Relaxed structures from a DFT study of BCl2 adsorbed on α-cristobalite SiO2(101) with 4.9 single silanols per nm²

They can include metastable forms and reference structures, such as a clean host or a free molecule. Learned potentials proposed many of the starting structures, and made any amorphous part.

A slab (BCl2H16O64Si32, net moment 1 μB), relaxed in r2SCAN+rVV10 with the first 40 atoms held:
115
Lattice="12.8567 0 0 -2.0524 12.6918 0 0 0 29" pbc="T T F"
H 7.08 2.814 5
H 3.353 5.987 5
H -0.375 9.16 5
H 8.755 12.333 5
H 1.73 0.184 5.474
H 10.859 3.357 5.474
H 7.132 6.53 5.474
H 3.405 9.703 5.474
O 5.86 1.102 6.332
O 2.133 4.275 6.332
O 11.262 7.448 6.332
O 7.535 10.621 6.332
Si 6.589 2.542 6.355
Si 2.862 5.715 6.355
Si -0.866 8.888 6.355
Si 8.264 12.061 6.355
Si 2.254 0.294 6.843
O 9.267 0.518 6.773
Si 11.383 3.467 6.843
O 5.539 3.691 6.773
Si 7.656 6.64 6.843
O 1.812 6.864 6.773
Si 3.929 9.813 6.843
O 10.941 10.037 6.773
O 0 2.816 6.898
O 9.129 5.989 6.898
O 5.402 9.162 6.898
O 1.675 12.335 6.898
Si 5.232 0.017 7.345
O 2.383 1.84 7.29
Si 1.505 3.19 7.345
O 11.512 5.013 7.29
Si 10.634 6.363 7.345
O 7.785 8.186 7.29
Si 6.907 9.536 7.345
O 4.058 11.358 7.29
O 7.806 2.577 7.414
O 4.078 5.75 7.414
O 0.351 8.923 7.414
O 9.48 12.096 7.414
Si 1.645 8.062 7.849
Si 9.107 1.722 7.857
O 10.41 2.674 7.863
Si 5.376 4.893 7.854
O 6.682 5.846 7.864
O 2.952 9.014 7.865
Si 10.781 11.238 7.853
O -0.774 12.193 7.865
O 5.257 0.639 8.834
O 1.532 3.827 8.825
O 10.687 7.018 8.814
O 6.913 10.153 8.838
O 1.394 7.473 9.329
O 8.925 1.19 9.373
O 5.18 4.335 9.357
O 10.594 10.663 9.356
O 0.135 2.111 10.236
O 9.253 5.283 10.158
Si 10.029 6.701 10.24
Si 4.61 0.373 10.287
Si 0.884 3.547 10.271
O 5.434 8.496 10.25
Si 6.244 9.894 10.284
O 1.788 11.639 10.26
O 3.586 1.575 10.633
O -0.163 4.725 10.623
O 8.97 7.873 10.597
O 5.287 11.129 10.664
Si 9.409 1.376 10.911
Si 5.664 4.529 10.891
Si 1.923 7.634 10.85
Si 11.097 10.844 10.887
O 3.387 6.979 10.978
O 10.885 0.769 11.127
O 7.151 3.935 11.089
O -0.29 10.235 11.114
O 2.073 9.191 11.247
O 9.514 2.935 11.348
Si 8.689 4.318 11.341
O 5.774 6.085 11.314
O -1.679 12.395 11.311
O 5.771 0.399 11.411
Si 12.436 1.106 11.389
O 2.051 3.584 11.388
O 11.166 6.73 11.382
Si 4.887 7.44 11.364
O 7.441 9.851 11.384
Si 1.265 10.582 11.381
Si 8.784 9.044 11.681
Si 3.365 2.718 11.762
O 4.644 3.705 11.836
Si -0.377 5.86 11.762
O 0.895 6.852 11.827
O 10.051 10.01 11.818
Si 5.053 12.263 11.804
O 8.371 0.577 11.85
O 8.88 5.16 12.741
O -0.2 1.812 12.84
O 4.97 8.18 12.791
O 1.479 11.231 12.855
H 8.639 7.16 13.019
O 8.585 8.14 13.114
H 0.69 1.741 13.212
O 3 2.038 13.194
H 9.716 5.02 13.206
O -0.742 5.166 13.185
H 2.356 11.127 13.246
O 4.726 11.61 13.247
H -0.373 4.296 13.37
H 3.475 1.244 13.457
H 5.425 7.785 13.552
H 5.387 11.034 13.657
Cl 7.675 10.302 14.524
B 8.165 8.56 14.566
Cl 6.921 7.355 15.13

A slab (BCl2H16O64Si32, net moment 1 μB), relaxed in r2SCAN+rVV10 with the first 40 atoms held:
115
Lattice="12.8567 0 0 -2.0524 12.6918 0 0 0 29" pbc="T T F"
H 7.08 2.814 5
H 3.353 5.987 5
H -0.375 9.16 5
H 8.755 12.333 5
H 1.73 0.184 5.474
H 10.859 3.357 5.474
H 7.132 6.53 5.474
H 3.405 9.703 5.474
O 5.86 1.102 6.332
O 2.133 4.275 6.332
O 11.262 7.448 6.332
O 7.535 10.621 6.332
Si 6.589 2.542 6.355
Si 2.862 5.715 6.355
Si -0.866 8.888 6.355
Si 8.264 12.061 6.355
Si 2.254 0.294 6.843
O 9.267 0.518 6.773
Si 11.383 3.467 6.843
O 5.539 3.691 6.773
Si 7.656 6.64 6.843
O 1.812 6.864 6.773
Si 3.929 9.813 6.843
O 10.941 10.037 6.773
O 0 2.816 6.898
O 9.129 5.989 6.898
O 5.402 9.162 6.898
O 1.675 12.335 6.898
Si 5.232 0.017 7.345
O 2.383 1.84 7.29
Si 1.505 3.19 7.345
O 11.512 5.013 7.29
Si 10.634 6.363 7.345
O 7.785 8.186 7.29
Si 6.907 9.536 7.345
O 4.058 11.358 7.29
O 7.806 2.577 7.414
O 4.078 5.75 7.414
O 0.351 8.923 7.414
O 9.48 12.096 7.414
Si 5.372 4.889 7.85
Si 9.104 1.72 7.854
O 10.409 2.673 7.864
O 6.679 5.842 7.865
Si 1.652 8.065 7.853
O 2.953 9.02 7.865
Si 10.781 11.241 7.857
O -0.772 12.193 7.862
O 5.26 0.655 8.824
O 1.557 3.845 8.814
O 10.639 6.98 8.838
O 6.932 10.159 8.833
O 5.122 4.3 9.33
O 8.907 1.163 9.358
O 1.466 7.491 9.356
O 10.599 10.71 9.373
O 0.116 2.115 10.159
Si 0.895 3.532 10.239
O 1.803 11.635 10.232
Si 4.608 0.378 10.268
O 9.155 5.327 10.251
Si 9.968 6.723 10.284
O 5.511 8.47 10.258
Si 6.282 9.895 10.285
O 3.563 1.558 10.616
O -0.161 4.707 10.594
O 5.26 11.098 10.627
O 9.012 7.96 10.662
Si 9.387 1.358 10.893
Si 5.646 4.464 10.852
Si 1.965 7.676 10.888
Si 11.081 10.899 10.911
O 7.11 3.808 10.985
O 10.874 0.765 11.096
O 3.434 7.067 11.121
O -0.3 10.292 11.131
O 5.796 6.022 11.246
Si 12.412 1.149 11.343
O 9.497 2.915 11.315
O 2.045 9.228 11.308
O -1.671 12.458 11.346
O 5.774 0.413 11.387
O 2.031 3.559 11.382
Si 8.611 4.27 11.366
O 11.164 6.679 11.385
Si 4.99 7.414 11.382
O 7.441 9.919 11.411
Si 1.251 10.631 11.388
Si -0.349 5.875 11.681
O 8.365 0.534 11.837
Si 3.346 2.688 11.759
O 4.617 3.682 11.828
O 0.916 6.844 11.818
Si 8.777 9.093 11.802
O 10.041 10.101 11.85
Si 5.035 12.238 11.759
O -0.251 1.99 12.743
O 8.697 5.012 12.792
O 1.478 11.34 12.836
O 5.209 8.066 12.854
H -0.494 3.99 13.018
O -0.545 4.97 13.112
H 0.592 1.858 13.2
O 2.98 1.986 13.177
H 6.087 7.962 13.242
O 8.452 8.438 13.245
H 2.369 11.271 13.205
O 4.667 11.552 13.187
H 3.339 1.109 13.352
H 5.134 10.751 13.445
H 9.152 4.618 13.554
H 9.113 7.861 13.652
Cl 11.412 7.137 14.523
B 11.895 5.393 14.565
Cl 10.646 4.195 15.134

A slab (BCl2H16O64Si32, net moment 1 μB), relaxed in r2SCAN+rVV10 with the first 40 atoms held:
115
Lattice="12.8567 0 0 -2.0524 12.6918 0 0 0 29" pbc="T T F"
H 7.08 2.814 5
H 3.353 5.987 5
H -0.375 9.16 5
H 8.755 12.333 5
H 1.73 0.184 5.474
H 10.859 3.357 5.474
H 7.132 6.53 5.474
H 3.405 9.703 5.474
O 5.86 1.102 6.332
O 2.133 4.275 6.332
O 11.262 7.448 6.332
O 7.535 10.621 6.332
Si 6.589 2.542 6.355
Si 2.862 5.715 6.355
Si -0.866 8.888 6.355
Si 8.264 12.061 6.355
Si 2.254 0.294 6.843
O 9.267 0.518 6.773
Si 11.383 3.467 6.843
O 5.539 3.691 6.773
Si 7.656 6.64 6.843
O 1.812 6.864 6.773
Si 3.929 9.813 6.843
O 10.941 10.037 6.773
O 0 2.816 6.898
O 9.129 5.989 6.898
O 5.402 9.162 6.898
O 1.675 12.335 6.898
Si 5.232 0.017 7.345
O 2.383 1.84 7.29
Si 1.505 3.19 7.345
O 11.512 5.013 7.29
Si 10.634 6.363 7.345
O 7.785 8.186 7.29
Si 6.907 9.536 7.345
O 4.058 11.358 7.29
O 7.806 2.577 7.414
O 4.078 5.75 7.414
O 0.351 8.923 7.414
O 9.48 12.096 7.414
Si 9.109 1.722 7.845
Si 10.776 11.238 7.845
O 10.408 2.679 7.862
Si 5.376 4.889 7.853
O 6.676 5.848 7.866
Si 1.646 8.066 7.854
O 2.957 9.013 7.866
O -0.773 12.188 7.864
O 5.295 0.627 8.84
O 1.55 3.842 8.817
O 10.652 7.012 8.821
O 6.918 10.13 8.851
O 8.947 1.14 9.342
O 5.179 4.291 9.342
O 10.53 10.666 9.33
O 1.418 7.522 9.358
O 0.147 2.129 10.206
O 9.203 5.348 10.229
O 1.826 11.602 10.22
Si 4.638 0.336 10.282
Si 0.907 3.557 10.264
Si 10.005 6.755 10.274
Si 6.327 9.906 10.333
O 5.517 8.498 10.37
O 3.603 1.528 10.616
O -0.129 4.736 10.627
O 8.998 7.958 10.649
O 5.323 11.122 10.689
Si 11.1 10.848 10.831
Si 9.473 1.379 10.853
Si 5.679 4.453 10.874
Si 1.917 7.671 10.891
O -0.295 10.178 10.918
O 3.396 7.025 11.012
O 10.932 0.742 11.097
O 7.165 3.863 11.07
O 9.587 2.945 11.218
O -1.59 12.407 11.222
Si 12.487 1.092 11.346
Si 8.697 4.288 11.349
O 5.77 6.021 11.269
Si 1.205 10.596 11.338
O 5.782 0.346 11.437
O 2.081 3.558 11.376
O 11.182 6.738 11.377
Si 4.92 7.38 11.367
O 2.051 9.214 11.364
O 7.501 9.926 11.438
O 8.417 0.625 11.817
Si 3.374 2.661 11.752
O 4.66 3.642 11.833
Si -0.373 5.866 11.765
O 0.908 6.852 11.848
Si 8.842 9.083 11.811
O 10.09 10.104 11.839
Si 5.119 12.298 11.778
O 1.249 11.393 12.747
O -0.154 1.773 12.81
O 8.833 4.947 12.826
H 3.286 1.01 13.249
H 0.746 1.73 13.163
O 3.013 1.933 13.162
H 9.725 5.035 13.186
O -0.736 5.16 13.182
H -0.385 4.279 13.348
Cl 5.075 8.067 13.284
O 8.743 8.433 13.283
O 4.979 11.684 13.296
H 8.281 7.598 13.391
H 1.689 10.983 13.516
H 5.812 11.43 13.706
H 3.746 10.983 14.194
O 2.964 10.565 14.631
B 3.229 9.644 15.56
Cl 1.972 8.696 16.31
